Relaxed point defects in MoTa7N8 (P-6)

Each is one defect in a periodic cell, named by the atoms that it adds and removes. Nearby atoms may have rearranged, and its site needn't be the most stable one. Unless it was free, the lattice is the bulk crystal's, which may come from another functional.

One interstitial H atom (HMo3N24Ta21), relaxed in r2SCAN with the lattice free:
49
Lattice="0 0 -5.8129 -5.1945 -8.9707 0 -5.2362 8.9948 0" pbc="T T T"
N -5.762 -4.504 -4.408
N -3.62 -2.748 -4.405
N -6.215 -1.773 -4.403
Ta -10.415 0.013 -4.39
N -8.377 0.004 -4.398
Ta -5.195 -0.014 -4.397
N -3.16 -0.005 -4.389
N -6.222 1.746 -4.403
N -1.012 1.739 -4.401
N -3.641 2.719 -4.38
Ta -7.818 4.495 -4.389
N -5.779 4.497 -4.403
Ta -2.628 4.511 -4.384
N -3.648 6.255 -4.393
N -6.243 7.23 -4.402
N -8.8 2.725 -4.341
Ta -5.18 -5.995 -2.941
Ta -5.213 -3.013 -2.941
Ta -7.81 -1.5 -2.941
Ta -2.596 -1.512 -2.941
Ta -7.785 1.482 -2.941
Ta -2.595 1.495 -2.941
Ta -5.21 2.992 -2.941
Ta -5.24 5.99 -2.941
N -5.762 -4.504 -1.475
N -3.62 -2.748 -1.477
N -6.215 -1.773 -1.479
Ta -10.415 0.013 -1.493
N -8.377 0.004 -1.484
Ta -5.195 -0.014 -1.486
N -3.16 -0.005 -1.494
N -6.222 1.746 -1.48
N -1.012 1.739 -1.482
N -8.8 2.725 -1.541
N -3.641 2.719 -1.503
Ta -7.818 4.495 -1.494
N -5.779 4.497 -1.48
Ta -2.628 4.511 -1.499
N -3.648 6.255 -1.49
N -6.243 7.23 -1.481
Mo -5.012 -6.075 -0.035
Ta -5.198 -3.021 -0.035
Mo -7.804 -1.505 -0.035
Mo -2.604 -1.497 -0.035
Ta -7.822 1.508 -0.035
Ta -2.591 1.472 -0.035
Ta -5.21 2.984 -0.035
H -2.089 3.473 -0.035
Ta -5.218 6.005 -0.035
